Relaxed structures from a DFT study of Hf(NEt2)4 adsorbed on TiN(111), with a full layer of O in the places of the next N, and H on one O in three

They can include metastable forms and reference structures, such as a clean host or a free molecule. Learned potentials proposed many of the starting structures, and made any amorphous part.

A slab (C16H47HfN67O42Ti84), relaxed in rev-vdW-DF2 with the first 84 atoms held:
257
Lattice="13.7076 0 0 -6.8538 11.8711 0 0 0 34.0476" pbc="T T F"
O 4.569 0 5.007
O 1.631 0.566 5.007
O 12.402 1.131 5.007
O 9.465 1.696 5.007
O 6.527 2.261 5.007
O 3.59 2.826 5.007
O 0.653 3.392 5.007
O -2.284 3.956 5.007
O 8.486 4.522 5.007
O 5.549 5.087 5.007
O 2.611 5.653 5.007
O -0.327 6.219 5.007
O -3.264 6.784 5.007
O 7.506 7.348 5.007
O 4.569 7.914 5.007
O 1.632 8.479 5.007
O -1.306 9.045 5.007
O -4.243 9.61 5.007
O 6.527 10.175 5.007
O 3.59 10.741 5.007
O 0.653 11.306 5.007
Ti 9.139 0 5.958
Ti 6.201 0.566 5.958
Ti 3.264 1.131 5.958
Ti 0.327 1.696 5.958
Ti 11.097 2.261 5.958
Ti 8.159 2.826 5.958
Ti 5.222 3.392 5.958
Ti 2.284 3.956 5.958
Ti -0.653 4.522 5.958
Ti 10.117 5.087 5.958
Ti 7.18 5.653 5.958
Ti 4.243 6.219 5.958
Ti 1.306 6.784 5.958
Ti -1.632 7.348 5.958
Ti -4.569 7.914 5.958
Ti 6.201 8.479 5.958
Ti 3.264 9.045 5.958
Ti 0.327 9.61 5.958
Ti -2.611 10.175 5.958
Ti -5.549 10.741 5.958
Ti 5.222 11.306 5.958
N 0 0 7.18
N 10.77 0.566 7.18
N 7.833 1.131 7.18
N 4.896 1.696 7.18
N 1.959 2.261 7.18
N -0.979 2.826 7.18
N 9.791 3.392 7.18
N 6.854 3.956 7.18
N 3.917 4.522 7.18
N 0.979 5.087 7.18
N -1.959 5.653 7.18
N 8.812 6.219 7.18
N 5.875 6.784 7.18
N 2.937 7.348 7.18
N 0 7.914 7.18
N -2.937 8.479 7.18
N 7.833 9.045 7.18
N 4.896 9.61 7.18
N 1.959 10.175 7.18
N -0.979 10.741 7.18
N -3.917 11.306 7.18
Ti 4.569 0 8.401
Ti 1.631 0.566 8.401
Ti 12.402 1.131 8.401
Ti 9.465 1.696 8.401
Ti 6.527 2.261 8.401
Ti 3.59 2.826 8.401
Ti 0.653 3.392 8.401
Ti -2.284 3.956 8.401
Ti 8.486 4.522 8.401
Ti 5.549 5.087 8.401
Ti 2.611 5.653 8.401
Ti -0.327 6.219 8.401
Ti -3.264 6.784 8.401
Ti 7.506 7.348 8.401
Ti 4.569 7.914 8.401
Ti 1.632 8.479 8.401
Ti -1.306 9.045 8.401
Ti -4.243 9.61 8.401
Ti 6.527 10.175 8.401
Ti 3.59 10.741 8.401
Ti 0.653 11.306 8.401
N 9.14 0.001 9.623
N 6.207 0.563 9.627
N 3.264 1.127 9.625
N 0.325 1.697 9.627
N 11.103 2.26 9.628
N 8.162 2.822 9.625
N 5.223 3.386 9.626
N 2.291 3.957 9.626
N -0.651 4.517 9.626
N 10.114 5.089 9.626
N 7.184 5.651 9.624
N 4.244 6.214 9.626
N 1.304 6.787 9.625
N -1.627 7.348 9.622
N -4.565 7.915 9.627
N 6.204 8.479 9.624
N 3.267 9.048 9.631
N 0.328 9.61 9.627
N -2.61 10.178 9.629
N -5.541 10.742 9.628
N 5.226 11.3 9.627
Ti 10.781 0.557 10.846
Ti 9.797 3.394 10.846
Ti 6.86 3.964 10.842
Ti 0.987 5.085 10.843
Ti -1.963 5.647 10.843
Ti 2.948 7.338 10.839
Ti 7.831 9.043 10.846
Ti -0.978 10.744 10.847
Ti 7.837 1.123 10.868
Ti 4.895 1.681 10.857
Ti 1.963 2.261 10.853
Ti -0.976 2.826 10.871
Ti 3.93 4.513 10.858
Ti 8.813 6.223 10.854
Ti 5.879 6.782 10.855
Ti 0.001 7.924 10.871
Ti -2.928 8.479 10.851
Ti 4.907 9.604 10.864
Ti 1.958 10.181 10.854
Ti -3.905 11.304 10.875
Ti -6.845 11.868 10.855
N 1.647 0.552 12.083
N 12.408 1.141 12.086
N 9.46 1.689 12.069
N 6.538 2.249 12.069
N 3.594 2.84 12.079
N 0.643 3.388 12.082
N -2.273 3.946 12.083
N 8.491 4.519 12.083
N 5.537 5.079 12.078
N 2.61 5.655 12.085
N -0.318 6.223 12.066
N -3.266 6.778 12.077
N 7.526 7.336 12.081
N 4.572 7.93 12.081
N 1.624 8.476 12.074
N -1.294 9.045 12.07
N -4.229 9.622 12.083
N 6.522 10.171 12.087
N 3.594 10.739 12.085
N 0.652 11.297 12.086
N -2.274 11.866 12.092
Ti 3.285 1.197 13.245
Ti 6.199 0.559 13.28
Ti 0.394 1.641 13.265
Ti 11.018 2.232 13.268
Ti 8.168 2.834 13.299
Ti 5.283 3.333 13.255
Ti 2.208 3.938 13.26
Ti -0.637 4.604 13.265
Ti 10.18 5.035 13.258
Ti 7.106 5.617 13.255
Ti 4.258 6.299 13.254
Ti 1.306 6.782 13.314
Ti -1.648 7.334 13.263
Ti -4.535 7.988 13.258
Ti 6.27 8.42 13.26
Ti 3.184 9.028 13.26
Ti 0.33 9.621 13.299
Ti -2.548 10.139 13.255
Ti -5.622 10.715 13.279
Ti 5.231 11.382 13.264
Ti 2.3 11.859 13.289
O 0.007 -0.001 14.308
O 10.77 0.558 14.304
O 7.85 1.13 14.297
O 4.913 1.689 14.306
O 1.966 2.268 14.289
O 9.791 3.393 14.302
O 6.858 3.945 14.292
O 0.988 5.094 14.304
O -1.957 5.658 14.302
O 5.88 6.774 14.296
O 2.941 7.347 14.284
O -0.015 7.911 14.284
O -2.919 8.48 14.287
O 7.85 9.033 14.299
O 1.962 10.173 14.304
O -0.975 2.824 14.406
O 3.923 4.522 14.406
O 8.814 6.214 14.407
O 4.902 9.602 14.408
O -3.904 11.29 14.382
O -0.982 10.731 14.664
H -0.981 2.819 15.378
H 3.921 4.562 15.377
H 8.775 6.196 15.378
H 4.918 9.586 15.38
H -3.723 11.257 15.36
H -0.865 8.451 15.746
H 7.485 0.891 15.848
H 3.871 1.579 16.126
H 1.604 8.375 16.103
H 2.246 0.982 16.317
H 2.624 11.208 16.256
H 5.756 2.253 16.393
H 8.081 3.359 16.432
H -2.523 7.096 16.368
H -5.125 9.704 16.5
H -3.104 8.723 16.64
H -0.297 6.546 16.666
C 3.21 1.083 16.844
H 1.987 6.821 16.817
N -1.003 8.509 16.782
Hf -1.166 10.88 16.839
N 7.164 0.778 16.855
C 1.448 7.761 16.998
C -2.391 7.977 17.02
H -5.89 11.224 16.981
N -3.086 11.603 17.123
C 6.486 2.074 17.194
C -0.024 7.452 17.235
C 7.413 3.285 17.301
H 6.792 4.194 17.311
C 2.268 11.186 17.293
H 1.613 10.31 17.406
C -5.293 10.378 17.355
H 9.074 1.45 17.469
C 8.405 0.596 17.659
H 2.554 2.946 17.659
H 1.924 8.257 17.855
C 2.972 2.002 18.044
C -3.988 10.832 18.009
H 3.132 11.028 17.956
H 5.948 1.937 18.144
H 7.801 9.84 18.095
H 8.012 3.273 18.223
H -0.209 7.244 18.296
H -3.442 9.96 18.387
C -2.702 7.604 18.464
H 3.892 2.246 18.595
H -3.79 7.472 18.568
H 8.116 0.614 18.72
H 2.241 1.598 18.759
H -2.23 6.657 18.758
H 0.508 9.068 18.915
N -0.806 10.687 18.908
H -4.219 11.436 18.904
H -2.385 8.381 19.174
H 4.779 0.441 19.257
C 0.024 9.726 19.64
C -1.395 11.671 19.831
H 1.851 10.891 19.994
H 6.242 0.476 20.234
H -0.617 9.067 20.262
C 1.118 10.295 20.553
H -2.933 10.364 20.679
H 1.657 9.46 21.025
C -2.173 11.084 21.016
H 0.714 10.921 21.361
H 4.164 0.025 21.551
H -1.522 10.575 21.741

A slab (C16H47HfN67O42Ti84), relaxed in vdW-DF2 with the first 84 atoms held:
257
Lattice="14.0279 0 0 -7.014 12.1485 0 0 0 34.8432" pbc="T T F"
O 4.676 0 5.124
O 1.669 0.579 5.124
O 12.692 1.157 5.124
O 9.686 1.736 5.124
O 6.68 2.314 5.124
O 3.674 2.892 5.124
O 0.668 3.471 5.124
O -2.338 4.049 5.124
O 8.684 4.628 5.124
O 5.678 5.206 5.124
O 2.672 5.785 5.124
O -0.334 6.364 5.124
O -3.34 6.942 5.124
O 7.682 7.52 5.124
O 4.676 8.099 5.124
O 1.67 8.677 5.124
O -1.336 9.256 5.124
O -4.342 9.835 5.124
O 6.68 10.413 5.124
O 3.674 10.992 5.124
O 0.668 11.57 5.124
Ti 9.352 0 6.098
Ti 6.346 0.579 6.098
Ti 3.34 1.157 6.098
Ti 0.334 1.736 6.098
Ti 11.356 2.314 6.098
Ti 8.35 2.892 6.098
Ti 5.344 3.471 6.098
Ti 2.338 4.049 6.098
Ti -0.668 4.628 6.098
Ti 10.354 5.206 6.098
Ti 7.348 5.785 6.098
Ti 4.342 6.364 6.098
Ti 1.336 6.942 6.098
Ti -1.67 7.52 6.098
Ti -4.676 8.099 6.098
Ti 6.346 8.677 6.098
Ti 3.34 9.256 6.098
Ti 0.334 9.835 6.098
Ti -2.672 10.413 6.098
Ti -5.678 10.992 6.098
Ti 5.344 11.57 6.098
N 0 0 7.348
N 11.022 0.579 7.348
N 8.016 1.157 7.348
N 5.01 1.736 7.348
N 2.005 2.314 7.348
N -1.002 2.892 7.348
N 10.02 3.471 7.348
N 7.014 4.049 7.348
N 4.008 4.628 7.348
N 1.002 5.206 7.348
N -2.004 5.785 7.348
N 9.018 6.364 7.348
N 6.013 6.942 7.348
N 3.006 7.52 7.348
N 0 8.099 7.348
N -3.006 8.677 7.348
N 8.016 9.256 7.348
N 5.01 9.835 7.348
N 2.005 10.413 7.348
N -1.002 10.992 7.348
N -4.008 11.57 7.348
Ti 4.676 0 8.597
Ti 1.669 0.579 8.597
Ti 12.692 1.157 8.597
Ti 9.686 1.736 8.597
Ti 6.68 2.314 8.597
Ti 3.674 2.892 8.597
Ti 0.668 3.471 8.597
Ti -2.338 4.049 8.597
Ti 8.684 4.628 8.597
Ti 5.678 5.206 8.597
Ti 2.672 5.785 8.597
Ti -0.334 6.364 8.597
Ti -3.34 6.942 8.597
Ti 7.682 7.52 8.597
Ti 4.676 8.099 8.597
Ti 1.67 8.677 8.597
Ti -1.336 9.256 8.597
Ti -4.342 9.835 8.597
Ti 6.68 10.413 8.597
Ti 3.674 10.992 8.597
Ti 0.668 11.57 8.597
N 9.353 0.002 9.847
N 3.341 1.152 9.85
N 8.353 2.888 9.847
N 5.347 3.464 9.85
N 7.353 5.784 9.848
N 1.334 6.947 9.848
N -1.664 7.52 9.845
N 6.348 8.676 9.847
N 6.353 0.576 9.852
N 0.332 1.738 9.851
N 11.363 2.313 9.853
N 2.346 4.051 9.851
N -0.666 4.623 9.851
N 10.35 5.21 9.85
N 4.343 6.357 9.85
N -4.67 8.101 9.851
N 3.343 9.259 9.856
N 0.335 9.835 9.852
N -2.671 10.418 9.855
N -5.67 10.993 9.852
N 5.347 11.563 9.851
Ti 11.033 0.567 11.091
Ti 8.021 1.152 11.129
Ti 5.01 1.716 11.107
Ti 2.009 2.315 11.098
Ti -0.999 2.894 11.133
Ti 10.025 3.477 11.092
Ti 7.025 4.061 11.084
Ti 4.029 4.61 11.115
Ti 1.013 5.206 11.09
Ti -2.011 5.779 11.088
Ti 9.018 6.376 11.111
Ti 6.015 6.94 11.102
Ti 3.02 7.502 11.081
Ti 0.003 8.113 11.137
Ti -2.996 8.678 11.099
Ti 8.01 9.252 11.088
Ti 5.023 9.825 11.125
Ti 2.004 10.421 11.105
Ti -1.001 10.996 11.091
Ti -3.998 11.565 11.138
Ti -7.004 12.147 11.101
N 9.685 1.729 12.349
N 6.689 2.305 12.348
N -0.327 6.365 12.345
N 1.685 0.567 12.366
N 12.698 1.166 12.368
N 3.677 2.906 12.361
N 0.66 3.467 12.365
N -2.327 4.041 12.364
N 8.689 4.624 12.363
N 5.667 5.199 12.361
N 2.67 5.788 12.364
N -3.341 6.938 12.361
N 7.702 7.509 12.364
N 4.677 8.115 12.365
N 1.666 8.675 12.354
N -1.325 9.261 12.352
N -4.326 9.845 12.366
N 6.673 10.408 12.368
N 3.675 10.992 12.367
N 0.665 11.558 12.37
N -2.323 12.14 12.378
Ti 6.344 0.568 13.601
Ti 3.367 1.243 13.553
Ti 0.414 1.671 13.582
Ti 11.265 2.283 13.577
Ti 8.358 2.898 13.62
Ti 5.415 3.402 13.564
Ti 2.247 4.031 13.573
Ti -0.651 4.723 13.575
Ti 10.426 5.145 13.571
Ti 7.263 5.74 13.566
Ti 4.354 6.462 13.566
Ti 1.332 6.947 13.64
Ti -1.688 7.502 13.579
Ti -4.63 8.192 13.574
Ti 6.427 8.607 13.574
Ti 3.242 9.243 13.571
Ti 0.331 9.855 13.622
Ti -2.586 10.375 13.573
Ti -5.772 10.959 13.585
Ti 5.352 11.66 13.575
Ti 2.354 12.135 13.611
O 0.006 -0.001 14.618
O 11.02 0.572 14.615
O 8.037 1.161 14.6
O 5.026 1.732 14.616
O 2.014 2.323 14.603
O 10.016 3.473 14.612
O 7.022 4.037 14.602
O 1.012 5.219 14.614
O -2.004 5.791 14.613
O 6.016 6.931 14.604
O 3.004 7.517 14.595
O -0.013 8.093 14.586
O -2.984 8.676 14.606
O 8.034 9.246 14.611
O 2.01 10.419 14.62
O -0.998 2.892 14.721
O 4.015 4.629 14.719
O 9.02 6.361 14.72
O 5.015 9.826 14.721
O -4.001 11.55 14.684
O -0.997 10.991 15.04
H -1.003 2.889 15.691
H 4.011 4.663 15.688
H 8.99 6.346 15.689
H 5.028 9.814 15.69
H -3.872 11.502 15.652
H -0.935 8.648 16.149
H 7.665 0.952 16.272
H 4.006 1.56 16.542
H 1.606 8.666 16.462
H 2.793 11.703 16.645
H 2.387 0.96 16.718
H 5.918 2.313 16.797
H 8.23 3.473 16.813
H -2.504 7.195 16.822
H -5.155 9.952 16.933
H -0.202 6.761 17.018
H -3.152 8.796 17.067
C 3.338 1.072 17.245
H 2.078 7.158 17.203
N -1.032 8.693 17.173
Hf -1.163 11.146 17.242
N 7.353 0.848 17.26
C -2.413 8.09 17.445
C 1.486 8.062 17.358
H -5.938 11.449 17.43
C 6.65 2.164 17.588
C 0.024 7.661 17.599
N -3.104 11.861 17.556
C 7.562 3.405 17.671
H 6.925 4.293 17.659
H 1.806 10.693 17.705
C 2.406 11.602 17.657
C -5.333 10.611 17.785
H 9.241 1.572 17.922
C 8.62 0.687 18.073
H 2.692 2.952 18.052
H 1.916 8.599 18.204
H 3.253 11.47 18.337
C 3.084 2.01 18.446
C -4.019 11.076 18.45
H 6.128 2.032 18.536
H 8.099 10.059 18.519
H 8.149 3.422 18.591
H -0.137 7.43 18.649
H -3.478 10.208 18.817
C -2.692 7.734 18.913
H 3.991 2.233 19.01
H -3.76 7.527 19.022
H 8.331 0.646 19.123
H 2.339 1.615 19.139
H -2.154 6.839 19.227
N -0.76 10.946 19.343
H -4.258 11.673 19.337
H 0.487 9.268 19.372
H -2.434 8.546 19.594
H 5.054 0.485 19.705
C 0.056 9.953 20.087
C -1.311 11.974 20.275
H 1.939 11.055 20.371
H 6.512 0.461 20.668
H -0.594 9.347 20.737
C 1.212 10.498 20.962
H -2.9 10.741 21.153
H 1.732 9.654 21.422
C -2.118 11.429 21.479
H 0.861 11.145 21.768
H 4.418 0.116 21.997
H -1.489 10.91 22.203
